Relaxed point defects in SrHfGeO5 (C2/c)

Each is one defect in a periodic cell, named by the atoms that it adds and removes. Nearby atoms may have rearranged, and its site needn't be the most stable one. Unless it was free, the lattice is the bulk crystal's, which may come from another functional.

S in place of one Ge atom (Ge9Hf10O50SSr10), loosely relaxed in HSE06:
80
Lattice="6.4934 4.6574 -6.8767 7.4484 4.6574 6.9051 10.4563 -4.6574 0.0213" pbc="T T T"
O 16.213 0.643 -5.149
Ge 12.717 1.683 -5.145
Sr 9.213 3.084 -5.085
O 4.646 2.7 -4.18
O 11.626 2.732 -4.234
O 10.02 5.288 -4.115
O 13.545 0.576 -4.045
Hf 11.936 4.712 -3.453
Hf 8.496 0.005 -3.418
Hf 15.455 -0.006 -3.414
O 10.433 -0.6 -2.885
O 6.917 4.05 -2.822
O 8.838 1.952 -2.664
O 15.822 1.964 -2.699
O 13.768 4.055 -2.716
O 12.3 6.64 -2.676
O 10.886 4.124 -1.932
Ge 11.208 -1.688 -1.739
O 14.712 -0.661 -1.683
Sr 4.252 1.607 -1.716
Sr 18.238 1.565 -1.7
Sr 11.276 1.705 -1.728
Ge 7.749 2.961 -1.696
Ge 14.732 2.959 -1.718
Ge 21.664 2.98 -1.68
O 18.157 3.971 -1.694
O 7.917 -0.607 -1.587
Sr 14.576 6.204 -1.52
O 10.107 -2.712 -0.787
O 6.648 1.903 -0.777
O 13.664 1.912 -0.783
O 5.121 -0.637 -0.659
O 17.066 6.599 -0.709
O 10.08 6.694 -0.744
O 12.024 -0.613 -0.611
O 15.529 4.038 -0.565
O 22.505 4.102 -0.601
O 8.459 4.041 -0.495
Hf 6.912 -0.023 0.03
Hf 13.915 0.015 0.025
Hf 10.509 4.588 -0.022
Hf 17.437 4.646 0.05
O 11.201 2.879 0.359
O 1.924 0.651 0.529
O 12.436 5.388 0.528
O 19.366 5.25 0.616
O 15.789 0.618 0.722
O 7.339 -1.941 0.797
O 14.321 -1.912 0.775
O 17.775 2.707 0.835
O 14.335 7.417 0.847
O 8.852 0.694 1.08
Sr 6.299 3.086 1.599
Sr 13.162 3.072 1.639
Sr 9.744 -1.655 1.699
O 13.002 0.648 1.712
O 6.117 0.725 1.663
Ge 2.735 1.735 1.666
Sr 20.198 3.006 1.699
O 9.717 5.222 1.744
Ge 16.678 1.699 1.798
O 16.687 5.331 1.765
Ge 13.215 6.377 1.758
S 9.667 1.547 2.074
O 12.085 -1.926 2.67
O 8.617 2.409 2.835
O 15.583 2.698 2.778
O 17.528 0.555 2.854
O 14.018 5.24 2.862
O 10.158 0.501 3.102
Hf 12.493 -0.03 3.505
Hf 8.978 4.67 3.488
O 14.347 -0.551 4.076
O 10.862 4.063 4.103
O 12.751 1.921 4.223
O 19.764 1.909 4.246
Sr 15.168 1.631 5.229
Ge 11.658 2.926 5.186
O 8.195 3.931 5.167
Hf 7.469 4.664 6.875

V in place of one Sr atom (Ge10Hf10O50Sr9V, charge +3), loosely relaxed in r2SCAN:
80
Lattice="6.4934 4.6574 -6.8767 7.4484 4.6574 6.9051 10.4563 -4.6574 0.0213" pbc="T T T"
Ge 12.687 1.689 -5.229
O 16.221 2.061 -5.158
Sr 9.244 3.096 -5.144
O 13.662 0.645 -4.183
O 11.643 2.721 -4.218
O 4.631 2.815 -4.211
O 10.091 5.346 -4.079
Hf 8.483 0.043 -3.442
Hf 12.02 4.666 -3.436
Hf 15.322 0.044 -3.229
O 10.493 -0.54 -2.827
O 6.79 4.052 -2.767
O 8.856 1.988 -2.687
O 13.845 4.054 -2.697
O 12.344 6.613 -2.627
O 15.782 1.817 -2.372
Sr 4.33 1.575 -1.814
Sr 11.258 1.647 -1.787
Ge 11.21 -1.721 -1.741
O 14.363 -0.655 -1.747
O 7.772 -0.641 -1.726
Ge 7.728 2.949 -1.709
O 11.181 4.017 -1.737
O 18.054 3.974 -1.75
Ge 14.664 2.945 -1.602
Ge 21.682 2.928 -1.632
Sr 18.119 1.559 -1.549
Sr 14.595 6.186 -1.523
O 10.061 -2.636 -0.73
O 6.698 1.894 -0.714
O 13.522 1.911 -0.681
O 10.1 6.595 -0.707
O 17.014 6.589 -0.73
O 5 -0.578 -0.582
O 8.533 4.047 -0.567
O 22.476 4.094 -0.52
O 15.432 4.019 -0.422
O 11.805 -0.808 -0.237
Hf 6.921 -0.14 -0.012
Hf 10.46 4.639 -0.005
Hf 14.009 0.052 0.144
Hf 17.388 4.63 0.05
O 7.172 -2.069 0.514
O 1.81 0.62 0.649
O 15.887 0.579 0.628
O 12.387 5.31 0.621
O 14.371 -1.955 0.706
O 9.162 0.091 0.651
O 10.772 2.594 0.713
O 19.266 5.173 0.673
O 17.792 2.684 0.806
O 14.246 7.524 0.884
V 10.466 -1.241 1.184
Ge 2.787 1.719 1.629
Ge 9.733 1.542 1.677
Sr 6.292 3.014 1.698
Sr 13.229 3.12 1.735
Sr 20.171 3.062 1.747
O 9.722 5.285 1.748
O 16.627 5.361 1.735
O 6.441 0.626 1.766
O 13.239 0.715 1.799
Ge 16.699 1.686 1.782
Ge 13.172 6.411 1.781
O 12.051 -1.768 2.349
O 10.615 0.201 2.522
O 8.706 2.541 2.708
O 15.604 2.714 2.73
O 17.515 0.549 2.878
O 13.988 5.317 2.918
Hf 8.991 4.602 3.417
Hf 12.513 -0.017 3.539
O 14.33 -0.673 4.102
O 10.858 4.057 4.082
O 12.714 1.925 4.229
O 19.773 1.892 4.287
Sr 15.169 1.607 5.138
Ge 11.635 2.943 5.219
O 8.155 3.992 5.196
Hf 17.911 0.02 6.816

V in place of one Sr atom (Ge10Hf10O50Sr9V, charge +1, atomic moments summing to 1.9 μB), loosely relaxed in r2SCAN:
80
Lattice="6.4934 4.6574 -6.8767 7.4484 4.6574 6.9051 10.4563 -4.6574 0.0213" pbc="T T T"
Sr 9.245 3.078 -5.155
O 16.262 0.965 -5.109
Ge 12.839 1.771 -5.101
O 4.649 2.777 -4.268
O 11.657 2.736 -4.187
O 13.581 0.567 -4.026
O 9.989 5.315 -4.021
Hf 8.471 0.006 -3.424
Hf 15.464 -0.042 -3.406
Hf 11.935 4.697 -3.429
O 10.388 -0.583 -2.854
O 15.793 2.088 -2.825
O 6.934 4.085 -2.837
O 13.833 4.154 -2.762
O 8.819 1.948 -2.682
O 12.298 6.637 -2.66
Ge 11.211 -1.695 -1.743
O 7.671 -0.733 -1.736
O 14.804 -0.638 -1.681
Sr 11.163 1.583 -1.671
Ge 7.717 2.94 -1.7
Ge 21.613 2.949 -1.686
Ge 14.694 3.029 -1.718
O 11.157 3.993 -1.72
O 18.154 3.987 -1.708
Sr 4.195 1.571 -1.575
Sr 18.149 1.571 -1.577
Sr 14.632 6.27 -1.613
O 10.07 -2.716 -0.849
O 6.576 1.917 -0.793
O 13.624 1.952 -0.799
O 12.098 -0.599 -0.67
O 10.077 6.589 -0.729
O 17.041 6.608 -0.742
O 15.558 4.056 -0.567
O 22.44 4.092 -0.582
O 5.146 -0.736 -0.514
O 8.523 4.016 -0.532
Hf 7.075 -0.009 0.033
Hf 13.941 0.031 0.02
Hf 10.467 4.625 0.034
Hf 17.481 4.707 0.041
O 8.908 0.815 0.329
O 1.91 0.604 0.54
O 15.884 0.638 0.597
O 12.401 5.281 0.577
O 19.442 5.418 0.587
O 14.246 -1.909 0.838
O 17.828 2.747 0.815
O 14.279 7.463 0.823
O 10.876 2.698 0.874
O 7.682 -1.812 1.155
Ge 13.105 -2.948 1.73
O 6.223 0.675 1.712
O 13.149 0.668 1.73
Ge 9.706 1.603 1.677
Ge 16.713 1.713 1.745
Sr 6.261 3.068 1.685
Sr 13.23 3.083 1.728
O 9.728 5.329 1.747
O 16.675 5.323 1.745
Ge 13.201 6.372 1.726
Sr 20.169 3.085 1.762
V 9.724 -1.866 2.142
O 11.831 -2 2.609
O 10.329 0.166 2.602
O 15.581 2.7 2.699
O 8.707 2.623 2.752
O 17.515 0.579 2.856
O 14.004 5.274 2.854
Hf 12.352 -0.054 3.414
Hf 8.995 4.64 3.454
O 14.241 -0.682 4.025
O 12.651 1.898 4.13
O 19.782 1.943 4.225
O 10.885 4.122 4.162
Sr 15.165 1.548 5.034
Ge 11.698 2.948 5.214
O 8.163 4.018 5.178
Hf 17.881 0.064 6.857

V in place of one Sr atom (Ge10Hf10O50Sr9V, charge -1, atomic moments summing to 1.8 μB), loosely relaxed in r2SCAN:
80
Lattice="6.4934 4.6574 -6.8767 7.4484 4.6574 6.9051 10.4563 -4.6574 0.0213" pbc="T T T"
Ge 12.622 1.635 -5.179
Sr 9.233 3.124 -5.184
O 16.318 1.017 -5.102
O 4.666 2.831 -4.264
O 11.617 2.728 -4.189
O 13.615 0.681 -4.054
O 10.038 5.314 -4.034
Hf 15.502 0.069 -3.457
Hf 8.5 0.05 -3.437
Hf 11.955 4.709 -3.425
O 10.451 -0.552 -2.93
O 6.954 4.074 -2.857
O 13.819 4.124 -2.755
O 8.89 1.984 -2.679
O 15.877 2.092 -2.714
O 12.32 6.649 -2.651
Ge 11.249 -1.676 -1.79
Sr 4.348 1.639 -1.758
O 7.843 -0.603 -1.682
O 14.813 -0.557 -1.717
Sr 11.266 1.629 -1.742
Sr 18.247 1.611 -1.651
Ge 7.754 2.954 -1.704
Ge 14.693 3.009 -1.716
Ge 21.652 2.986 -1.664
O 11.158 4.024 -1.731
O 18.134 4.041 -1.693
Sr 14.702 6.299 -1.698
O 10.114 -2.747 -0.974
O 13.618 1.948 -0.785
O 12.089 -0.573 -0.681
O 6.701 1.904 -0.741
O 10.121 6.625 -0.709
O 17.135 6.637 -0.704
O 5.067 -0.463 -0.621
O 8.538 4.075 -0.564
O 15.462 4.087 -0.552
O 22.492 4.115 -0.562
Hf 10.446 -4.529 -0.006
Hf 13.957 0.02 0.018
Hf 7.065 -0.198 0.107
Hf 10.484 4.603 0.058
Hf 17.376 4.641 0.057
O 6.76 -2.242 0.271
O 1.925 0.647 0.579
O 15.872 0.574 0.644
O 12.405 5.298 0.639
O 14.304 -1.91 0.792
O 10.874 2.746 0.828
O 17.746 2.676 0.768
O 14.296 7.486 0.838
O 19.15 5.022 0.923
O 8.642 -0.96 1.228
Ge 9.519 1.557 1.492
Sr 6.358 3.042 1.633
Ge 13.176 -2.913 1.732
O 6.252 0.658 1.725
O 13.222 0.689 1.745
O 9.679 5.312 1.734
O 16.488 5.394 1.689
Ge 16.676 1.68 1.77
Sr 20.157 3.021 1.821
Sr 13.163 3.103 1.786
Ge 13.226 6.407 1.752
V 9.897 -1.666 2.201
O 12.023 -1.954 2.719
O 10.47 0.347 2.667
O 15.578 2.739 2.7
O 8.708 2.681 2.807
O 17.5 0.589 2.901
O 13.967 5.327 2.957
Hf 12.367 0.042 3.438
Hf 9.003 4.6 3.467
O 14.288 -0.612 4.085
O 10.925 4.126 4.082
O 12.749 1.98 4.184
O 19.846 1.977 4.202
Sr 15.218 1.602 5.058
Ge 11.73 3.021 5.22
O 8.265 4.038 5.247

V in place of one Sr atom (Ge10Hf10O50Sr9V, charge -3, atomic moments summing to 1.8 μB), loosely relaxed in r2SCAN:
80
Lattice="6.4934 4.6574 -6.8767 7.4484 4.6574 6.9051 10.4563 -4.6574 0.0213" pbc="T T T"
Ge 12.867 1.827 -5.29
Sr 9.272 3.012 -5.19
O 16.315 0.899 -5.092
O 4.613 2.745 -4.235
O 13.627 0.615 -4.061
O 11.604 2.675 -4.131
O 10.075 5.217 -4.141
Hf 11.95 4.578 -3.467
Hf 15.473 -0.021 -3.416
O 10.315 -0.582 -2.87
O 8.739 1.974 -2.786
O 6.874 3.992 -2.676
O 13.787 4.013 -2.738
O 12.367 6.581 -2.685
O 15.841 1.939 -2.638
Sr 14.905 6.172 -2.077
Ge 11.152 -1.689 -1.755
O 11.055 4.08 -1.77
O 7.656 -0.784 -1.734
O 14.647 -0.625 -1.7
Sr 4.205 1.578 -1.696
Sr 11.1 1.654 -1.704
Ge 14.695 2.938 -1.691
Ge 21.684 2.929 -1.738
Sr 18.174 1.538 -1.62
Ge 7.77 2.845 -1.515
O 18.502 3.935 -1.488
O 10.057 -2.825 -0.97
O 6.42 1.914 -0.776
O 10.113 6.649 -0.761
O 17.104 6.572 -0.752
O 11.977 -0.571 -0.659
O 13.583 1.947 -0.716
O 5.131 -0.624 -0.567
O 15.565 4.039 -0.634
O 22.473 4.079 -0.608
O 8.485 4.157 -0.511
O 8.745 1.473 -0.185
Hf 7.221 0.033 0.043
Hf 13.852 -0.004 0.026
Hf 10.441 4.706 0.031
Hf 17.466 4.641 0.062
O 1.937 0.583 0.496
O 12.396 5.303 0.591
O 15.778 0.569 0.671
O 10.927 2.883 0.685
O 14.22 -1.939 0.78
O 17.747 2.659 0.821
O 19.176 5.211 0.891
O 14.292 7.474 0.921
O 8.749 -0.934 1.11
Ge 9.716 1.648 1.484
O 6.33 0.621 1.729
Ge 2.684 1.655 1.688
Sr 6.185 3.031 1.731
O 16.475 5.27 1.702
O 13.009 0.6 1.752
Ge 16.617 1.684 1.764
Sr 13.096 3.046 1.764
Sr 20.129 3.151 1.833
O 9.71 5.41 1.768
Ge 13.186 6.37 1.751
V 9.798 -1.735 2.292
O 8.539 2.862 2.569
O 15.48 2.699 2.677
O 12.016 -2.12 2.765
O 17.407 0.622 2.947
O 13.886 5.226 2.92
O 10.329 -0.236 3.352
Hf 8.926 4.639 3.431
Hf 12.304 -0.124 3.51
Hf 15.839 4.687 3.474
O 14.388 -0.698 3.927
O 10.854 4.051 4.103
O 12.706 1.883 4.174
O 19.755 1.992 4.218
Sr 15.218 1.501 4.959
Ge 11.738 2.967 5.215
O 8.226 3.943 5.204
Hf 17.883 0.036 6.897

V in place of one Sr atom (Ge10Hf10O50Sr9V, charge -2, atomic moments summing to 2.6 μB), loosely relaxed in r2SCAN:
80
Lattice="6.4934 4.6574 -6.8767 7.4484 4.6574 6.9051 10.4563 -4.6574 0.0213" pbc="T T T"
Ge 12.802 1.773 -5.35
Sr 9.269 3.034 -5.202
O 16.278 0.841 -5.11
O 4.612 2.758 -4.253
O 13.549 0.588 -4.071
O 11.587 2.667 -4.142
O 10.017 5.226 -4.05
Hf 15.395 0.032 -3.461
Hf 11.941 4.571 -3.464
Hf 8.429 0.016 -3.416
O 10.372 -0.595 -2.881
O 6.902 4.072 -2.816
O 8.785 1.955 -2.714
O 15.83 1.988 -2.654
O 13.821 4.095 -2.74
O 12.286 6.611 -2.681
Ge 11.186 -1.714 -1.757
O 18.014 3.995 -1.758
O 7.664 -0.722 -1.739
O 14.724 -0.663 -1.708
Sr 4.309 1.549 -1.691
Sr 11.129 1.599 -1.703
Sr 18.182 1.573 -1.681
Ge 14.658 2.946 -1.705
Ge 21.636 2.947 -1.694
Ge 7.712 2.953 -1.675
O 11.175 4.006 -1.688
Sr 14.608 6.236 -1.607
O 10.063 -2.818 -0.976
O 13.549 1.888 -0.797
O 6.559 1.962 -0.776
O 12.023 -0.617 -0.65
O 10.077 6.619 -0.729
O 17.055 6.577 -0.732
O 8.54 4.098 -0.576
O 22.462 4.066 -0.574
O 5.123 -0.658 -0.541
O 15.397 3.989 -0.486
Hf 10.423 -4.587 0.009
Hf 13.91 -0.038 -0.003
Hf 17.387 4.614 0.048
Hf 10.465 4.674 0.045
Hf 7.26 -0.026 0.114
O 8.898 1.298 0.14
O 1.927 0.595 0.537
O 15.827 0.557 0.631
O 12.412 5.315 0.565
O 14.273 -1.958 0.807
O 17.749 2.644 0.781
O 19.16 5.089 0.787
O 14.29 7.43 0.837
O 10.942 2.819 0.926
O 8.524 -1.104 1.07
Ge 9.721 1.713 1.632
Sr 13.282 3.075 1.641
O 6.243 0.632 1.726
O 13.17 0.654 1.727
Ge 2.701 1.668 1.711
Sr 6.268 3.008 1.668
O 16.464 5.296 1.695
Ge 16.659 1.644 1.756
O 9.704 5.328 1.77
Ge 13.188 6.383 1.754
Sr 20.088 3.085 1.852
V 9.886 -1.735 2.224
O 10.43 0.415 2.629
O 12.034 -2.019 2.725
O 8.657 2.665 2.724
O 15.564 2.67 2.718
O 17.484 0.54 2.877
O 13.917 5.249 2.911
Hf 12.344 -0.018 3.418
Hf 8.977 4.61 3.49
O 14.254 -0.626 4.086
O 10.868 4.073 4.141
O 12.715 1.907 4.19
O 19.785 1.94 4.229
Sr 15.164 1.554 5.084
Ge 11.713 2.951 5.24
O 8.201 3.966 5.212

V in place of one Sr atom (Ge10Hf10O50Sr9V, atomic moments summing to 2.7 μB), loosely relaxed in r2SCAN:
80
Lattice="6.4934 4.6574 -6.8767 7.4484 4.6574 6.9051 10.4563 -4.6574 0.0213" pbc="T T T"
Sr 9.235 3.084 -5.174
O 16.265 0.855 -5.119
Ge 12.748 1.729 -5.144
O 11.617 2.72 -4.194
O 4.639 2.761 -4.25
O 13.557 0.591 -4.044
O 10.026 5.282 -4.047
Hf 15.461 0.003 -3.454
Hf 8.475 0.009 -3.436
Hf 11.947 4.672 -3.43
O 10.398 -0.57 -2.853
O 6.929 4.081 -2.845
O 13.844 4.112 -2.786
O 8.826 1.95 -2.678
O 15.819 2.041 -2.738
O 12.298 6.622 -2.655
O 7.667 -0.678 -1.752
Ge 11.215 -1.698 -1.747
O 14.772 -0.626 -1.705
Sr 4.234 1.592 -1.679
Ge 7.711 2.945 -1.713
Ge 14.69 2.993 -1.716
Ge 21.641 2.957 -1.671
O 11.177 3.988 -1.71
O 18.138 3.984 -1.714
Sr 11.151 1.585 -1.635
Sr 18.148 1.578 -1.599
Sr 14.638 6.268 -1.631
O 10.079 -2.734 -0.876
O 6.581 1.939 -0.784
O 13.596 1.946 -0.787
O 17.048 6.605 -0.754
O 10.081 6.594 -0.74
O 5.07 -0.635 -0.558
O 12.081 -0.614 -0.643
O 8.53 4.022 -0.552
O 15.507 4.05 -0.553
O 22.463 4.065 -0.541
Hf 10.441 -4.579 -0.002
Hf 7.041 -0.025 0.03
Hf 13.951 0.017 0.008
Hf 10.464 4.64 0.034
Hf 17.436 4.676 0.026
O 8.903 0.746 0.422
O 1.936 0.625 0.536
O 15.885 0.629 0.592
O 12.394 5.285 0.586
O 19.353 5.297 0.624
O 7.407 -1.933 0.819
O 14.299 -1.916 0.814
O 17.8 2.731 0.816
O 14.294 7.437 0.813
O 10.857 2.71 0.854
O 6.245 0.665 1.73
O 13.189 0.671 1.736
Ge 9.71 1.63 1.71
Ge 2.709 1.712 1.699
Sr 6.278 3.057 1.663
Sr 13.221 3.08 1.734
O 9.707 5.325 1.738
O 16.637 5.337 1.725
Ge 13.2 6.38 1.73
Ge 16.688 1.702 1.757
Sr 20.157 3.072 1.764
V 9.908 -1.782 2.205
O 11.992 -1.97 2.661
O 10.438 0.346 2.716
O 8.656 2.65 2.731
O 15.575 2.703 2.712
O 17.505 0.569 2.852
O 13.993 5.276 2.864
Hf 12.412 -0.012 3.445
Hf 8.969 4.636 3.46
O 14.3 -0.613 4.085
O 10.885 4.096 4.083
O 12.721 1.93 4.189
O 19.783 1.953 4.206
Sr 15.129 1.596 5.221
Ge 11.68 2.97 5.199
O 8.202 4.011 5.194

V in place of one Sr atom (Ge10Hf10O50Sr9V, charge +2, atomic moments summing to 0.9 μB), loosely relaxed in r2SCAN:
80
Lattice="6.4934 4.6574 -6.8767 7.4484 4.6574 6.9051 10.4563 -4.6574 0.0213" pbc="T T T"
O 16.193 1.776 -5.199
Sr 9.197 3.068 -5.178
Ge 12.669 1.684 -5.08
O 4.65 2.832 -4.26
O 13.595 0.572 -4.06
O 11.571 2.687 -4.128
O 10.113 5.174 -4.089
Hf 11.964 4.659 -3.462
Hf 8.479 0.002 -3.433
Hf 15.45 0.028 -3.351
O 14.082 3.941 -3.115
O 10.431 -0.577 -2.953
O 6.93 4.075 -2.92
O 8.876 1.946 -2.687
O 15.819 2.007 -2.715
O 12.335 6.608 -2.644
Ge 11.234 -1.709 -1.844
Sr 4.282 1.593 -1.781
Ge 7.76 2.971 -1.778
O 7.774 -0.653 -1.665
O 14.815 -0.611 -1.703
Sr 11.235 1.563 -1.732
Sr 18.199 1.599 -1.652
Ge 14.692 2.962 -1.713
Ge 21.692 2.968 -1.655
O 11.51 3.979 -1.635
O 18.217 3.994 -1.637
Sr 14.645 6.253 -1.63
O 10.081 -2.794 -1.068
O 13.598 1.931 -0.785
O 10.144 6.565 -0.75
O 12.107 -0.631 -0.746
O 6.712 1.956 -0.742
O 8.638 4.073 -0.706
O 17.025 6.599 -0.747
O 5.084 -0.684 -0.574
O 15.467 4.086 -0.603
O 22.48 4.098 -0.5
Hf 6.918 -0.002 -0.001
Hf 13.9 -0.011 0.05
Hf 10.514 4.614 -0.015
Hf 17.402 4.66 0.041
O 12.419 5.268 0.646
O 19.33 5.313 0.634
O 1.819 0.631 0.676
O 15.804 0.602 0.676
O 14.29 -1.966 0.769
O 10.729 2.524 0.767
O 17.758 2.718 0.806
O 14.251 7.517 0.848
O 8.872 0.146 0.92
O 7.363 -1.854 1.046
O 13.048 0.633 1.709
O 6.257 0.713 1.737
Ge 2.756 1.681 1.748
Sr 20.175 3.038 1.709
O 9.784 5.257 1.716
O 16.572 5.331 1.717
Ge 9.727 1.491 1.814
Ge 16.668 1.698 1.773
Sr 6.203 3.087 1.76
Sr 13.175 3.062 1.778
Ge 13.206 6.402 1.76
V 9.034 -1.408 2.163
O 15.548 2.693 2.739
O 17.556 0.573 2.828
O 8.678 2.585 2.751
O 12.244 -2.06 2.901
O 10.35 0.16 2.881
O 13.976 5.325 2.95
Hf 9.002 4.628 3.408
Hf 12.444 -0.125 3.479
O 14.399 -0.582 4.083
O 10.895 4.075 4.087
O 12.714 1.902 4.167
O 19.834 1.926 4.152
Sr 15.132 1.597 5.16
Ge 11.667 2.915 5.18
O 8.229 4.005 5.202
Hf 17.928 0.113 6.791

V in place of one Sr atom (Ge10Hf10O50Sr9V, charge +3), loosely relaxed in HSE06:
80
Lattice="6.4934 4.6574 -6.8767 7.4484 4.6574 6.9051 10.4563 -4.6574 0.0213" pbc="T T T"
Ge 12.688 1.686 -5.2
Sr 9.218 3.072 -5.133
O 13.715 0.63 -4.22
O 11.631 2.69 -4.192
O 4.669 2.789 -4.202
O 10.06 5.338 -4.091
Hf 8.467 0.026 -3.427
Hf 11.992 4.638 -3.432
Hf 15.31 -0.013 -3.193
O 10.475 -0.547 -2.818
O 8.825 1.977 -2.68
O 13.819 4.017 -2.707
O 6.783 4.055 -2.727
O 12.335 6.587 -2.638
O 15.777 1.801 -2.428
Ge 11.103 -1.825 -1.803
Sr 4.322 1.566 -1.792
O 14.348 -0.671 -1.707
O 7.818 -0.642 -1.68
Sr 11.209 1.628 -1.733
Ge 7.724 2.948 -1.688
O 11.169 3.986 -1.738
O 18.124 3.966 -1.709
Ge 11.228 7.565 -1.673
Ge 14.669 2.922 -1.633
Sr 14.645 6.126 -1.606
Sr 18.118 1.563 -1.55
O 10 -3.004 -1.158
O 10.087 6.582 -0.752
O 6.678 1.912 -0.7
O 13.549 1.892 -0.688
O 17.058 6.585 -0.732
O 5.03 -0.561 -0.601
O 8.552 4.04 -0.572
O 15.477 3.995 -0.488
O 22.48 4.007 -0.5
O 11.601 -0.922 -0.245
Hf 6.937 -0.106 0.007
Hf 10.474 4.652 -0.012
Hf 17.402 4.635 0.066
Hf 14.064 0.063 0.172
O 7.15 -2.027 0.569
O 12.386 5.298 0.619
O 14.285 -1.945 0.739
O 9.223 0.3 0.673
O 1.702 0.641 0.721
O 15.882 0.582 0.697
O 19.282 5.175 0.693
O 10.833 2.682 0.777
O 17.795 2.688 0.824
O 14.271 7.456 0.862
V 10.582 -0.956 1.278
O 9.739 -2.281 1.407
O 13.108 0.672 1.74
Ge 2.711 1.729 1.671
Ge 9.755 1.677 1.729
Sr 13.218 3.108 1.732
Sr 20.222 3.062 1.698
O 9.75 5.312 1.736
O 6.411 0.621 1.782
Ge 16.727 1.701 1.82
Sr 6.265 2.997 1.771
O 16.637 5.34 1.752
Ge 13.19 6.382 1.768
O 12.023 -1.734 2.439
O 10.585 0.372 2.686
O 8.661 2.627 2.695
O 15.601 2.699 2.746
O 17.558 0.539 2.851
O 13.99 5.279 2.905
Hf 9.017 4.642 3.409
Hf 12.535 0.019 3.589
O 14.366 -0.646 4.102
O 10.891 4.057 4.065
O 12.744 1.947 4.244
O 19.808 1.914 4.272
Sr 15.108 1.602 5.234
Ge 11.652 2.961 5.218
O 8.281 3.862 5.165
Hf 7.48 4.585 6.684

V in place of one Sr atom (Ge10Hf10O50Sr9V, charge +2, atomic moments summing to 0.9 μB), loosely relaxed in HSE06:
80
Lattice="6.4934 4.6574 -6.8767 7.4484 4.6574 6.9051 10.4563 -4.6574 0.0213" pbc="T T T"
O 16.169 1.835 -5.192
Sr 9.193 3.054 -5.173
Ge 12.671 1.683 -5.075
O 4.662 2.833 -4.26
O 13.6 0.572 -4.066
O 11.577 2.683 -4.124
O 10.118 5.168 -4.106
Hf 11.964 4.655 -3.467
Hf 8.479 0.004 -3.43
Hf 15.44 0.025 -3.331
O 14.082 3.939 -3.106
O 10.419 -0.576 -2.926
O 6.914 4.076 -2.894
O 8.865 1.946 -2.684
O 15.81 2.005 -2.712
O 12.331 6.604 -2.645
Ge 11.235 -1.707 -1.839
Sr 4.279 1.594 -1.778
Ge 7.759 2.972 -1.772
O 7.769 -0.658 -1.667
O 14.803 -0.621 -1.695
Sr 11.234 1.572 -1.725
Sr 18.208 1.606 -1.655
Ge 14.696 2.967 -1.712
Ge 21.694 2.967 -1.659
O 11.495 3.983 -1.641
O 18.221 3.993 -1.634
Sr 14.657 6.251 -1.648
O 10.099 -2.801 -1.058
O 12.108 -0.629 -0.75
O 13.607 1.933 -0.786
O 6.718 1.954 -0.742
O 8.644 4.077 -0.719
O 10.156 6.567 -0.749
O 17.036 6.598 -0.746
O 5.094 -0.681 -0.592
O 15.475 4.093 -0.615
O 22.492 4.096 -0.523
Hf 6.921 -0.002 -0.001
Hf 10.514 4.619 -0.019
Hf 17.405 4.66 0.043
Hf 13.895 -0.008 0.056
O 1.804 0.621 0.698
O 15.795 0.597 0.69
O 12.408 5.26 0.665
O 19.329 5.309 0.652
O 14.271 -1.966 0.772
O 10.728 2.523 0.766
O 17.753 2.715 0.804
O 14.249 7.502 0.836
O 8.866 0.157 0.923
O 7.358 -1.848 1.06
O 13.056 0.636 1.717
O 6.246 0.717 1.732
Ge 2.751 1.676 1.75
Sr 20.179 3.035 1.71
O 9.779 5.263 1.709
O 16.586 5.327 1.725
Ge 9.729 1.492 1.808
Ge 16.669 1.694 1.768
Sr 6.194 3.08 1.759
Sr 13.176 3.055 1.788
Ge 13.207 6.398 1.757
V 9.015 -1.389 2.162
O 8.687 2.588 2.74
O 15.56 2.693 2.737
O 17.559 0.565 2.809
O 12.255 -2.061 2.905
O 10.359 0.166 2.863
O 13.987 5.322 2.93
Hf 9.006 4.628 3.394
Hf 12.439 -0.125 3.481
O 14.392 -0.581 4.097
O 19.822 1.925 4.149
O 10.888 4.079 4.102
O 12.71 1.904 4.17
Sr 15.147 1.601 5.144
Ge 11.67 2.917 5.18
O 8.236 3.996 5.186
Hf 17.939 0.092 6.771
